Relaxed structures: amorphous Zr81Hf14Si5 oxide

A learned potential made each cell by melting and quenching, and DFT then relaxed it at 0 K.

A cell of the glass, with its volume free (Hf5O68Si2Zr27), relaxed in r2SCAN+rVV10:
102
Lattice="10.7422 0 0 0 10.7422 0 0 0 10.7422" pbc="T T T"
Zr 8.61 10.549 0.108
O 10.013 2.089 0.322
O 10.241 4.817 0.359
O 2.975 7.791 0.488
Zr 5.513 4.024 0.833
O 4.879 5.99 0.794
O 0.305 7.747 0.835
O 10.613 10.335 0.804
Zr 1.825 9.391 0.903
Zr 1.837 4.458 0.992
Zr 3.622 1.457 1.132
O 8.368 6.339 1.106
O 5.726 8.548 1.257
O 7.879 3.677 1.356
O 5.674 2.011 1.534
O 3.534 3.567 1.514
O 8.521 8.891 1.467
O 1.514 1.304 1.666
O 8.267 0.86 1.808
O 3.501 10.105 1.868
Zr 3.944 7.317 2.24
Zr 10.351 1.407 2.294
Zr 9.409 4.83 2.408
Zr 7.279 7.454 2.352
O 2.548 5.911 2.555
Zr 10.271 8.521 2.648
O 0.637 4.201 2.682
O 6.082 4.176 2.758
Zr 7.11 2.279 2.866
O 1.499 9.05 2.932
O 3.69 1.465 3.244
O 9.203 2.913 3.268
O 5.616 6.694 3.327
O 10.348 6.631 3.399
O 10.078 10.466 3.495
O 7.962 5.79 3.752
Zr 3.086 10.28 3.935
O 4.022 8.441 4.031
O 8.417 8.357 4.048
Hf 1.741 5.064 4.324
O 7.652 1.076 4.587
O 3.77 4.459 4.571
Hf 5.906 4.977 4.56
O 5.872 2.848 4.855
O 1.96 0.778 5
Zr 3.638 2.449 5.025
Zr 8.721 10.233 4.993
O 1.544 3.23 5.11
O 4.683 0.364 5.274
O 2.313 6.678 5.444
Zr 9.05 6.677 5.359
O 10.58 5.382 5.7
Hf 4.066 7.631 5.898
O 7.448 4.53 5.95
O 10.237 0.119 6.122
Zr 7.502 2.496 6.191
O 5.382 6.132 6.218
O 9.595 2.661 6.338
O 10.51 7.967 6.271
O 2.935 9.344 6.292
Zr 0.854 1.638 6.389
Si 5.35 10.598 6.637
O 5.645 8.973 6.693
O 8.368 9.338 6.794
O 6.702 0.668 7.097
O 3.094 2.412 7.055
O 7.95 6.696 7.104
Zr 1.245 6.876 7.264
Zr 10.365 4.267 7.439
O 1.7 4.88 7.455
O 6.216 3.029 7.717
Zr 10.261 9.575 7.768
O 1.288 0.221 7.927
Hf 6.554 5.094 7.921
O 3.227 7.407 7.873
O 4.468 0.223 7.985
Zr 7.222 8.305 8.126
O 0.583 2.69 8.315
Zr 2.872 9.584 8.278
O 8.609 4.272 8.429
O 4.485 4.972 8.498
Zr 2.899 3.696 8.629
O 10.519 6.091 8.565
O 1.067 8.5 8.658
Hf 5.785 1.493 9.046
O 6.176 6.824 9.02
O 9.746 0.231 9.153
O 9.035 8.359 9.221
O 4.506 8.772 9.55
Zr 4.123 6.647 9.7
O 6.915 9.632 9.846
Zr 0.756 1.229 9.889
O 7.589 1.572 9.913
O 6.701 4.342 9.946
O 4.478 2.676 9.957
O 2.45 5.41 10.067
O 2.405 10.723 10.189
Zr 8.537 3.368 10.261
Zr 9.848 6.812 10.339
O 1.986 2.816 10.368
O 5.045 0.273 10.697
Si 5.479 9.468 10.66

A cell of the glass, with its volume free (Hf5O68SiZr28), relaxed in r2SCAN+rVV10:
102
Lattice="10.7018 0 0 0 10.7018 0 0 0 10.7018" pbc="T T T"
O 5.017 7.241 0.174
O 7.635 7.215 0.198
O 2.039 5.312 0.324
Zr 0.122 1.44 0.454
O 6.366 9.999 0.532
O 8.827 0.392 0.782
O 9.383 3.013 0.76
O 6.61 4.767 0.8
O 6.539 2.23 0.981
O 3.166 1.106 1.056
O 9.744 5.945 1.102
O 1.248 3.054 1.352
Zr 1.555 9.013 1.361
O 3.903 3.995 1.491
O 2.818 7.336 1.524
Zr 4.954 8.802 1.477
Zr 7.299 0.637 1.968
Zr 10.469 4.236 2.033
Hf 7.744 6.275 1.972
O 0.734 0.378 2.349
Zr 5.623 3.503 2.347
Zr 2.841 5.513 2.487
O 3.218 9.532 2.634
O 6.162 7.507 2.74
Zr 2.888 0.954 3.043
O 8.67 7.739 3.016
O 0.496 8.526 3.006
O 5.991 10.147 3.082
O 4.73 1.818 3.185
O 0.984 5.545 3.171
O 6.671 4.999 3.359
O 9.093 5.278 3.416
O 8.467 10.57 3.512
O 7.107 2.287 3.616
O 10 2.954 3.605
O 3.654 6.799 3.757
O 4.314 4.421 3.972
O 2.174 2.62 4.07
Hf 10.274 6.959 4.103
Zr 7.268 8.839 4.096
Zr 10.424 10.303 4.084
Zr 8.127 3.827 4.542
Zr 2.986 8.554 4.666
Hf 5.844 1.005 4.831
Zr 5.502 6.16 4.779
O 4.048 10.662 4.803
O 1.664 10.39 4.874
O 5.031 8.188 5.065
O 9.486 8.766 5.116
Zr 0.463 2.742 5.304
O 1.31 7.401 5.253
Zr 3.289 3.718 5.637
O 7.169 7.438 5.647
O 10.126 0.979 5.697
O 6.645 10.059 5.769
O 1.395 4.554 5.929
O 7.056 4.809 5.941
O 9.668 6.234 5.982
O 4.527 2.048 6.05
O 9.391 3.45 6.158
O 4.039 5.693 6.155
O 7.055 1.915 6.387
Hf 2.927 0.387 6.499
O 1.951 2.125 6.583
O 3.272 8.932 6.656
Zr 8.609 8.18 6.943
Zr 0.896 6.304 6.956
Zr 5.328 8.902 7.016
Zr 8.828 1.449 7.336
O 3.964 3.901 7.628
Zr 8.564 4.814 7.603
O 8.998 10.087 7.635
O 10.582 7.999 7.738
O 4.553 0.175 7.892
Si 4.065 5.582 7.873
Zr 5.466 2.324 7.956
O 5.213 6.834 8.004
O 2.587 6.365 8.175
O 1.899 10.523 8.176
O 8.045 6.737 8.26
O 10.456 5.474 8.441
O 6.835 8.991 8.364
O 9.027 3.033 8.547
O 6.51 4.024 8.624
Zr 0.177 9.699 8.846
O 7.15 1.342 9.005
O 9.89 0.785 9.277
O 4.286 2.167 9.623
O 4.223 5.241 9.593
Zr 6.378 6.085 9.737
Zr 7.848 10.154 9.721
Zr 3.111 0.422 9.804
O 1.629 2.039 9.776
O 8.367 5.051 9.786
Zr 9.657 6.755 9.939
O 9.351 8.818 9.99
Zr 7.741 3.162 10.229
Hf 2.998 6.922 10.214
O 1.043 7.812 10.276
Zr 2.838 3.457 10.548
O 3.453 9.219 10.614
O 1.093 10.372 10.616

A cell of the glass, with its volume free (Hf4O66Si2Zr27), relaxed in r2SCAN+rVV10:
99
Lattice="10.5864 0 0 0 10.5864 0 0 0 10.5864" pbc="T T T"
Zr 2.521 5.185 0.158
O 4.736 3.937 0.321
O 7.154 8.756 0.281
O 7.572 3.882 0.442
Hf 9.612 4.811 0.422
O 2.259 3.037 0.543
O 6.548 6.372 0.485
O 8.341 0.931 0.619
O 0.685 1.207 0.668
O 9.325 6.713 0.975
O 5.929 1.455 1.224
O 4.844 9.491 1.189
Zr 0.612 7.684 1.337
O 0.873 5.422 1.426
Zr 4.06 2.232 1.532
O 9.621 9.193 1.565
O 9.705 3.217 1.735
O 2.564 8.449 1.71
O 3.624 5.71 1.828
Hf 7.748 7.649 1.804
Zr 5.627 5.277 1.896
Zr 7.671 2.389 1.964
Zr 0.889 2.477 2.512
O 5.674 7.456 2.643
O 5.65 3.279 2.731
O 2.731 1.158 2.76
O 2.506 3.584 3.045
O 7.524 5.913 2.974
Zr 4.198 8.753 3.067
O 8.038 0.723 3.316
O 0.344 8.067 3.47
O 10.543 0.973 3.572
O 7.814 8.645 3.624
O 5.033 0.149 3.697
Zr 9.721 9.703 3.702
O 7.932 3.331 3.831
Zr 3.066 5.282 3.923
O 5.113 5.354 4.003
O 2.999 7.257 4.008
O 0.028 3.361 4.406
Zr 6.669 6.816 4.597
Hf 3.382 0.92 4.677
Zr 9.007 1.925 4.83
Zr 6.087 3.48 4.83
O 1.076 5.708 4.833
Zr 6.735 10.332 4.803
O 5.409 8.479 4.933
O 3.052 9.499 4.995
O 4.176 2.764 5.165
Zr 1.428 7.889 5.252
O 6.932 1.722 5.502
Si 0.164 4.556 5.507
O 8.759 10.254 5.49
O 0.583 9.728 5.643
O 1.987 1.624 5.992
O 6.576 5.127 5.95
O 3.443 5.069 6.067
O 8.048 7.301 6.059
O 9.298 4.712 6.247
O 4.384 0.517 6.604
O 9.871 1.793 6.663
Zr 4.415 9.067 6.709
O 6.594 9.726 6.756
Zr 2.88 3.3 6.908
O 0.914 4.003 6.889
O 0.265 7.332 6.91
O 2.844 7.588 7.01
Zr 0.809 0.473 7.214
Zr 8.4 9.074 7.33
Hf 7.873 5.751 7.459
O 5.432 7.497 7.458
Zr 4.071 6.011 7.736
O 4.583 3.042 7.984
O 7.745 3.497 8.01
Zr 9.773 3.373 8.054
O 10.349 9.526 8.255
O 2.523 9.865 8.256
Zr 1.254 8.014 8.452
Zr 4.2 1.048 8.562
O 2.191 1.992 8.626
O 5.994 5.463 8.631
O 7.851 7.505 8.572
O 2.843 4.808 8.731
O 10.492 1.458 9.013
O 9.214 5.212 9.01
O 8.128 10.225 9.047
O 5.068 9.625 9.114
O 6.066 1.522 9.18
Zr 6.237 3.543 9.391
Zr 6.037 7.58 9.539
O 3.868 7.262 9.715
O 0.36 3.67 9.814
Si 1.196 2.217 10.021
O 1.237 6.699 9.994
Zr 9.819 10.422 10.29
O 1.012 9.133 10.405
Zr 6.547 0.043 10.504
O 3.596 0.822 10.554
Zr 3.291 9.306 10.563

A cell of the glass, with its volume free (Hf5O68Si2Zr27), relaxed in r2SCAN+rVV10:
102
Lattice="10.7284 0 0 0 10.7284 0 0 0 10.7284" pbc="T T T"
Zr 0.817 0.789 0.126
O 10.29 2.211 0.304
O 10.696 9.619 0.326
O 6.484 4.363 0.378
O 2.733 6.451 0.408
O 5.278 7.254 0.351
Zr 6.781 2.033 0.538
O 9.067 4.602 0.51
O 8.116 7.119 0.607
Hf 4.703 5.31 0.693
O 4.779 2.306 0.928
O 0.873 4.708 1.087
Zr 6.708 8.79 1.059
O 4.807 9.677 1.061
O 2.707 0.937 1.336
O 0.012 7.321 1.49
O 7.16 0.097 1.669
Zr 7.665 5.547 1.701
O 2.402 8.706 1.738
O 8.157 2.434 1.928
Zr 10.174 3.402 1.936
O 3.301 4.588 2.032
Zr 1.755 6.265 2.246
O 10.461 0.509 2.442
O 5.742 5.633 2.44
Zr 0.352 9.243 2.386
O 1.21 2.543 2.595
Zr 3.244 2.683 2.55
Zr 3.635 10.181 2.614
O 7.084 7.719 2.771
O 9.051 9.267 2.975
Zr 8.454 0.676 3.197
O 8.978 5.04 3.217
O 5.021 3.463 3.633
O 4.584 1.047 3.816
O 0.863 4.983 3.77
O 3.125 6.6 3.833
O 0.742 7.785 3.817
O 1.795 10.237 3.78
O 9.655 2.479 3.879
Si 7.907 8.541 3.895
O 4.291 8.876 3.941
Zr 5.013 5.576 4.315
Zr 0.611 1.382 4.382
O 7.205 1.927 4.419
Si 5.624 2.216 4.438
Zr 10.133 6.313 4.465
O 7.035 9.783 4.461
O 2.523 2.53 4.603
O 8.64 7.645 5.013
Zr 2.475 8.315 4.986
O 9.762 0.173 5.179
O 6.86 4.721 5.184
O 5.959 7.108 5.164
Zr 8.559 3.588 5.275
Zr 1.8 4.51 5.653
Zr 5.455 9.037 5.707
O 3.785 4.863 5.784
O 0.988 6.443 5.893
O 3.516 10.126 5.878
O 5.262 2.331 6.036
O 9.256 5.363 6.007
Hf 3.424 1.37 6.07
O 0.224 3.206 6.053
O 1.262 0.869 6.327
O 3.735 7.89 6.546
Zr 7.34 6.265 6.684
O 1.261 8.966 6.745
O 5.804 10.685 7.026
O 8.111 3.028 7.126
O 2.686 3.051 7.092
O 6.872 8.231 7.173
Zr 10.13 10.251 7.161
O 5.8 5.466 7.669
O 8.262 0.099 7.814
Zr 6.662 1.767 7.824
Zr 0.899 7.144 7.835
Zr 0.993 2.289 7.889
Zr 4.187 4.439 7.852
O 2.085 5.337 7.921
Hf 3.097 9.498 7.884
O 3.31 0.814 8.012
O 9.997 8.462 8.296
O 8.323 5.902 8.481
O 5.023 2.71 8.622
Hf 6.722 9.601 8.577
O 0.222 0.59 8.736
O 0.016 3.823 8.839
O 2.295 7.971 8.995
O 4.76 8.98 8.976
Zr 8.815 4.205 9.29
O 7.714 2.491 9.548
O 0.211 6.357 9.622
O 5.968 0.625 9.705
O 2.04 2.435 9.819
O 3.664 4.559 9.836
Zr 3.886 1.283 9.993
Hf 1.597 4.787 9.961
O 2.692 10.281 9.975
O 7.858 9.162 10.164
Zr 9.742 7.873 10.377
Zr 3.508 8.34 10.664

A cell of the glass, with its volume free (Hf5O66SiZr27), relaxed in r2SCAN+rVV10:
99
Lattice="10.5917 0 0 0 10.5917 0 0 0 10.5917" pbc="T T T"
Zr 1.459 4.613 0.112
O 6.39 8.926 0.126
O 10.171 9.285 0.245
O 0.219 2.778 0.33
Zr 8.575 2.827 0.409
O 2.358 9.881 0.409
Zr 8.139 9.986 0.404
O 6.86 3.974 0.53
O 9.266 4.995 0.494
Hf 0.664 0.686 0.738
O 5.332 6.108 0.784
Zr 3.813 1.787 0.89
Zr 1.166 8.206 1.022
Zr 4.508 9.062 1.006
O 2.953 3.744 1.188
Zr 7.465 5.854 1.266
O 9.284 0.964 1.459
O 3.082 7.542 1.547
O 8.042 7.746 1.7
O 2.03 1.608 2.025
O 0.836 5.069 2.079
O 6.897 10.328 2.323
O 4.925 2.388 2.415
O 4.055 10.586 2.408
O 0.97 9.952 2.491
Zr 4.348 6.317 2.708
O 0.274 7.557 2.74
O 5.343 8.144 2.711
O 7.465 2.339 2.876
Zr 1.84 3.527 2.917
O 8.537 4.943 2.941
O 6.162 5.525 3.088
O 10.533 2.597 3.33
Zr 7.305 8.558 3.394
O 9.093 9.661 3.446
Zr 9.015 1.144 3.529
Zr 10.19 5.837 3.543
Hf 2.38 0.361 3.642
Zr 5.768 1.001 3.567
O 3.205 4.902 3.668
Zr 7.008 3.952 4.058
O 8.654 7.26 4.444
Zr 0.126 8.96 4.374
O 2.396 2.249 4.523
O 0.832 4.534 4.733
O 2.215 9.208 4.664
O 0.281 0.557 4.778
O 3.83 7.086 4.769
O 7.546 0.572 4.908
O 4.107 0.421 4.976
O 5.618 2.625 5.015
O 8.704 3.183 5.138
O 6.115 9.126 5.15
O 0.451 7.004 5.267
Zr 2.354 5.821 5.44
Zr 0.348 2.546 5.453
Hf 4.088 8.95 5.516
O 6.683 5.011 5.898
Zr 3.782 2.339 6.095
O 4.038 4.467 6.32
O 9.474 9.275 6.419
Zr 9.001 7.084 6.47
Hf 7.425 10.024 6.624
O 1.839 2.744 6.905
Si 5.461 4.953 6.958
O 9.857 2.165 7.106
Zr 8.065 3.244 7.11
O 7.282 7.867 7.067
O 8.998 5.184 7.175
O 2.07 6.121 7.292
O 3.433 8.729 7.304
O 7.261 1.361 7.444
O 4.084 1.227 7.707
O 1.255 0.181 7.81
O 6.037 3.759 7.983
O 5.167 6.167 8.048
O 5.868 9.894 7.989
O 9.899 7.385 8.297
Zr 10.316 9.477 8.499
Zr 0.642 2.243 8.634
Zr 2.769 7.007 8.836
Zr 2.934 10.225 8.844
Hf 5.829 1.252 8.9
O 0.589 4.328 8.884
Zr 6.301 8.007 8.901
O 8.226 9.466 8.958
O 8.685 3.418 9.083
O 1.533 8.621 9.101
Zr 9.493 5.571 9.167
O 10.099 0.751 9.544
O 4.241 8.247 9.638
O 3.263 5.221 9.732
O 7.441 6.337 9.67
O 2.181 1.507 9.887
Zr 5.289 4.707 9.902
O 4.813 2.753 9.974
O 4.597 0.233 10.258
O 7.316 1.22 10.348
O 0.998 6.55 10.328

A cell of the glass, with its volume free (Hf4O66Si2Zr27), relaxed in r2SCAN+rVV10:
99
Lattice="10.6443 0 0 0 10.6443 0 0 0 10.6443" pbc="T T T"
O 6.839 0.558 0.222
O 4.684 2.06 0.332
Zr 10.546 5.108 0.377
O 0.178 7.524 0.723
O 5.86 7.992 0.727
O 10.396 0.082 0.76
Si 1.311 0.531 0.772
O 4.154 4.953 0.801
O 3.001 7.127 0.801
O 2.183 9.816 0.846
O 7.051 3.141 0.88
Zr 3.12 3.227 0.891
O 8.37 9.229 0.892
O 6.686 5.569 1.063
O 1.394 4.331 1.497
O 9.67 3.425 1.556
Hf 7.769 7.392 1.553
Hf 5.953 1.37 1.843
O 9.073 5.858 1.846
Zr 4.668 6.648 1.928
O 1.66 1.582 2.021
Zr 1.697 8.149 1.98
O 4.427 0.257 2.532
Zr 7.978 4.199 2.503
Zr 9.148 10.145 2.551
O 4.024 2.825 2.76
O 3.748 8.237 2.943
O 6.964 10.447 2.875
Zr 0.193 2.855 3.043
O 6.28 7.525 3.116
O 0.324 9.329 3.204
O 9.321 1.304 3.374
O 6.684 2.563 3.374
O 3.957 5.473 3.524
O 8.646 8.289 3.467
O 1.3 6.956 3.638
Zr 5.268 9.398 3.705
Zr 3.033 1.146 3.818
O 6.659 5.117 3.852
O 9.131 3.625 4.087
Hf 5.083 3.794 4.264
O 1.081 4.179 4.342
O 1.144 1.326 4.723
O 9.132 6.119 4.693
Zr 10.384 7.835 4.685
Zr 2.439 5.71 4.902
Zr 7.241 6.855 4.883
O 3.772 10.28 4.908
Zr 7.948 1.869 5.024
O 4.053 2.161 5.165
O 6.431 0.455 5.528
O 5.925 8.479 5.557
Zr 10.1 4.556 5.727
O 9.004 0.103 5.883
O 6.456 3.276 5.88
O 4.015 4.611 5.885
O 0.597 6.336 6.077
O 2.948 7.172 6.199
O 0.582 9.029 6.199
O 9.269 2.668 6.315
Zr 0.385 0.44 6.398
O 8.424 7.93 6.365
Zr 4.608 0.735 6.592
O 6.461 6.045 6.654
Zr 7.484 9.744 6.866
O 0.915 3.789 7.077
Zr 4.662 7.654 7.196
Hf 5.399 4.287 7.31
O 8.93 4.998 7.39
O 4.045 9.586 7.396
O 2.439 0.836 7.455
Zr 1.229 7.534 7.718
O 4.623 2.411 7.887
O 6.178 0.24 8.049
O 0.009 1.447 8.097
Zr 8.123 6.727 8.135
O 6.423 8.18 8.228
O 4.475 5.88 8.262
Zr 1.771 2.629 8.404
Zr 9.397 3.174 8.393
O 9.969 7.422 8.436
O 8.438 9.729 8.749
O 7.817 2.221 8.84
O 3.062 7.859 8.78
O 0.932 9.325 8.902
Zr 2.929 9.991 9.124
O 6.088 4.143 9.292
O 1.233 6.003 9.322
Zr 5.996 1.787 9.396
O 2.921 3.846 9.568
O 0.234 3.5 9.733
Zr 3.154 5.909 9.792
O 8.547 4.777 9.933
Zr 9.846 8.875 9.958
Zr 6.569 9.326 10.012
O 4.662 10.099 9.986
O 2.022 1.278 10.149
O 8.09 7.401 10.096
Si 7.055 4.454 10.534
